Relaxed structures from a DFT study of Li on Ga's site next to interstitial Li in GaN (P63mc)

They can include metastable forms, forms that only their symmetry keeps from distorting, and reference structures, such as a clean host or a free molecule. Many lattices were held, and may come from another functional. Learned potentials proposed many of the starting structures, and made any amorphous part.

A supercell with the defect (35 Ga, 2 Li and 36 N atoms, charge -1), relaxed in HSE06:
73
Lattice="-7.9599 2.7574 5.1846 7.9599 -2.7574 5.1846 4.7759 8.2721 5.1846" pbc="T T T"
N 0.001 1.835 1.956
Ga -1.588 0.815 2.527
Ga 1.594 0.916 2.582
Li -1.961 2.97 3.323
N -1.605 0.943 4.516
N 1.576 0.911 4.524
N -0.023 3.671 4.518
N 3.178 3.695 4.523
N 6.369 -1.845 4.558
N 4.766 0.924 4.56
N -3.166 3.667 4.609
Ga 4.781 -0.906 5.247
Ga -3.223 1.85 5.222
Ga 0.003 1.832 5.187
Ga 6.362 1.822 5.242
Ga 3.156 1.852 5.19
Ga -1.619 4.619 5.223
Ga 1.578 4.59 5.18
Ga 4.774 4.584 5.188
Ga 3.184 7.336 5.165
N -0.05 1.84 7.136
N 3.008 1.935 7.065
N -4.779 4.598 7.135
N 1.563 4.624 7.132
N 4.787 4.569 7.139
N 7.958 4.596 7.15
N 3.204 7.278 7.118
N 6.366 7.345 7.136
N -0.006 7.368 7.148
N 4.826 -0.96 7.164
N -3.2 1.828 7.171
N 6.432 1.808 7.161
N -1.591 4.606 7.17
Li 4.545 1.054 7.577
Ga 8.055 0.965 7.712
Ga -1.609 0.923 7.793
Ga 1.581 0.944 7.763
Ga 6.371 3.609 7.779
Ga -3.189 3.678 7.791
Ga -0.004 3.675 7.781
Ga 3.164 3.668 7.755
Ga 9.558 3.692 7.769
Ga -4.743 6.432 7.766
Ga -1.579 6.441 7.796
Ga 1.574 6.438 7.772
Ga 4.798 6.394 7.777
Ga 7.952 6.427 7.797
Ga 0.045 9.231 7.78
N 1.591 0.917 9.729
N 0.007 3.675 9.733
N 3.191 3.679 9.719
N 6.373 3.687 9.741
N 9.542 3.677 9.723
N -1.593 6.425 9.744
N 1.591 6.447 9.728
N 4.774 6.44 9.731
N 7.962 6.442 9.746
N -3.182 9.183 9.722
N -0.011 9.184 9.743
Ga 3.216 1.82 10.336
Ga 1.607 4.598 10.342
Ga 0.006 1.835 10.367
Ga 4.777 4.596 10.362
Ga 7.956 4.607 10.38
Ga -0.011 7.351 10.381
Ga 3.182 7.371 10.361
Ga 6.372 7.359 10.376
Ga -1.596 10.11 10.363
N 1.661 4.621 12.295
N 4.797 4.6 12.317
N 3.192 7.361 12.318
N 6.375 7.361 12.327
Ga 4.792 6.438 12.953

A supercell with the defect (35 Ga, 2 Li and 36 N atoms, charge -1), relaxed in PBEsol:
73
Lattice="-7.9599 2.7574 5.1846 7.9599 -2.7574 5.1846 4.7759 8.2721 5.1846" pbc="T T T"
N 0 1.836 1.956
Ga -1.588 0.81 2.525
Ga 1.594 0.917 2.582
Li -1.936 2.957 3.338
N -1.606 0.945 4.514
N 1.577 0.911 4.523
N -0.025 3.671 4.515
N 3.177 3.695 4.522
N 6.367 -1.844 4.557
N 4.766 0.925 4.56
N -3.168 3.668 4.596
Ga 4.781 -0.906 5.25
Ga 0.004 1.831 5.189
Ga 6.362 1.821 5.246
Ga -3.225 1.851 5.222
Ga 3.155 1.852 5.191
Ga -1.622 4.62 5.223
Ga 1.576 4.589 5.18
Ga 4.774 4.584 5.189
Ga 3.183 7.335 5.164
N -0.051 1.84 7.136
N 3.007 1.936 7.065
N -4.779 4.598 7.132
N 1.563 4.624 7.131
N 4.789 4.567 7.139
N 7.957 4.596 7.149
N 3.205 7.273 7.116
N 6.366 7.345 7.134
N -0.007 7.37 7.147
N 4.828 -0.953 7.167
N -3.202 1.829 7.169
N 6.427 1.802 7.164
N -1.591 4.605 7.17
Li 4.546 1.054 7.587
Ga 8.06 0.968 7.71
Ga -1.61 0.923 7.793
Ga 1.58 0.944 7.764
Ga 6.372 3.606 7.779
Ga -3.189 3.679 7.792
Ga -0.004 3.675 7.781
Ga 3.164 3.67 7.756
Ga 9.558 3.694 7.769
Ga -4.74 6.432 7.766
Ga -1.579 6.441 7.797
Ga 1.572 6.439 7.772
Ga 4.8 6.393 7.778
Ga 7.952 6.428 7.798
Ga 0.046 9.232 7.78
N 1.591 0.918 9.728
N 0.006 3.675 9.733
N 3.191 3.68 9.717
N 6.372 3.688 9.739
N 9.541 3.676 9.721
N -1.594 6.423 9.744
N 1.59 6.448 9.726
N 4.774 6.441 9.731
N 7.962 6.443 9.745
N -3.183 9.182 9.721
N -0.012 9.184 9.741
Ga 3.216 1.82 10.336
Ga 1.607 4.599 10.341
Ga 0.005 1.835 10.368
Ga 4.777 4.597 10.362
Ga 7.956 4.607 10.381
Ga -0.012 7.351 10.382
Ga 3.181 7.373 10.361
Ga 6.371 7.359 10.377
Ga -1.597 10.11 10.363
N 1.666 4.623 12.292
N 4.799 4.6 12.316
N 3.192 7.362 12.316
N 6.376 7.362 12.326
Ga 4.792 6.438 12.952

A supercell with the defect (35 Ga, 2 Li and 36 N atoms, charge -1), relaxed in RPBE:
73
Lattice="-7.9599 2.7574 5.1846 7.9599 -2.7574 5.1846 4.7759 8.2721 5.1846" pbc="T T T"
N -0.002 1.837 1.958
Ga -1.591 0.808 2.521
Ga 1.594 0.918 2.581
Li -1.919 2.947 3.338
N -1.607 0.947 4.511
N 1.579 0.912 4.524
N -0.028 3.671 4.512
N 3.176 3.692 4.523
N 6.364 -1.843 4.56
N 4.766 0.925 4.557
N -3.171 3.67 4.572
Ga 0.005 1.832 5.187
Ga 3.16 1.849 5.197
Ga -3.227 1.855 5.217
Ga -1.626 4.62 5.218
Ga 1.574 4.587 5.179
Ga 4.772 4.584 5.188
Ga 3.181 7.335 5.162
Ga 4.78 -0.901 5.256
Ga 6.357 1.819 5.251
N -0.048 1.839 7.136
N 3.029 1.922 7.076
N -4.779 4.597 7.127
N 1.563 4.621 7.131
N 4.789 4.567 7.139
N 7.953 4.594 7.149
N 3.204 7.27 7.114
N 6.366 7.346 7.135
N -0.006 7.374 7.148
N 4.83 -0.931 7.177
N -3.201 1.83 7.165
N 6.408 1.79 7.174
N -1.592 4.605 7.166
Li 4.557 1.047 7.617
Ga 8.06 0.972 7.705
Ga -1.61 0.924 7.794
Ga 1.584 0.944 7.765
Ga 6.368 3.601 7.778
Ga -3.19 3.679 7.791
Ga -0.005 3.674 7.781
Ga 3.167 3.666 7.755
Ga 9.557 3.695 7.768
Ga -4.739 6.43 7.766
Ga -1.578 6.441 7.797
Ga 1.571 6.437 7.771
Ga 4.801 6.392 7.778
Ga 7.952 6.427 7.798
Ga 0.05 9.238 7.78
N 1.589 0.918 9.728
N 0.003 3.677 9.734
N 3.191 3.68 9.716
N 6.372 3.69 9.739
N 9.539 3.675 9.721
N -1.595 6.42 9.745
N 1.59 6.45 9.726
N 4.773 6.443 9.731
N 7.965 6.445 9.746
N -3.183 9.182 9.72
N -0.013 9.184 9.741
Ga 3.216 1.82 10.33
Ga 1.606 4.6 10.338
Ga 0.004 1.836 10.369
Ga 4.775 4.598 10.362
Ga 7.956 4.608 10.38
Ga -0.014 7.351 10.382
Ga 3.181 7.377 10.36
Ga 6.372 7.36 10.377
Ga -1.598 10.111 10.363
N 1.668 4.625 12.289
N 4.799 4.6 12.316
N 3.192 7.363 12.316
N 6.377 7.362 12.327
Ga 4.792 6.439 12.952

A supercell with the defect (35 Ga, 2 Li and 36 N atoms, charge -1), relaxed in r2SCAN:
73
Lattice="-7.9599 2.7574 5.1846 7.9599 -2.7574 5.1846 4.7759 8.2721 5.1846" pbc="T T T"
N -0.001 1.836 1.956
Ga -1.588 0.81 2.526
Ga 1.594 0.917 2.582
Li -1.949 2.956 3.321
N -1.606 0.944 4.514
N 1.576 0.911 4.524
N -0.024 3.671 4.517
N 3.178 3.695 4.523
N 6.367 -1.844 4.558
N 4.766 0.925 4.56
N -3.168 3.668 4.596
Ga 4.78 -0.905 5.25
Ga 0.003 1.832 5.189
Ga 6.361 1.822 5.245
Ga -3.225 1.851 5.221
Ga 3.157 1.852 5.191
Ga -1.621 4.619 5.221
Ga 1.577 4.59 5.181
Ga 4.774 4.585 5.188
Ga 3.183 7.336 5.164
N -0.05 1.84 7.136
N 3.01 1.933 7.067
N -4.779 4.598 7.132
N 1.563 4.623 7.131
N 4.788 4.568 7.139
N 7.957 4.596 7.149
N 3.205 7.274 7.116
N 6.366 7.345 7.135
N -0.006 7.369 7.148
N 4.828 -0.955 7.167
N -3.201 1.829 7.169
N 6.427 1.803 7.164
N -1.592 4.605 7.168
Li 4.549 1.054 7.588
Ga 8.058 0.967 7.713
Ga -1.61 0.923 7.793
Ga 1.581 0.943 7.765
Ga 6.371 3.607 7.779
Ga -3.189 3.678 7.792
Ga -0.005 3.675 7.782
Ga 3.165 3.669 7.755
Ga 9.557 3.693 7.769
Ga -4.741 6.431 7.766
Ga -1.579 6.44 7.796
Ga 1.573 6.438 7.772
Ga 4.799 6.393 7.778
Ga 7.952 6.428 7.798
Ga 0.045 9.232 7.781
N 1.59 0.918 9.729
N 0.006 3.676 9.733
N 3.191 3.68 9.718
N 6.373 3.688 9.74
N 9.541 3.676 9.722
N -1.593 6.424 9.744
N 1.591 6.448 9.727
N 4.774 6.441 9.731
N 7.963 6.443 9.745
N -3.182 9.183 9.721
N -0.012 9.184 9.742
Ga 3.216 1.82 10.335
Ga 1.607 4.599 10.343
Ga 0.004 1.836 10.368
Ga 4.777 4.597 10.362
Ga 7.956 4.607 10.381
Ga -0.011 7.352 10.382
Ga 3.182 7.373 10.361
Ga 6.372 7.359 10.376
Ga -1.596 10.111 10.364
N 1.664 4.622 12.294
N 4.798 4.6 12.316
N 3.192 7.362 12.317
N 6.375 7.361 12.326
Ga 4.791 6.438 12.953
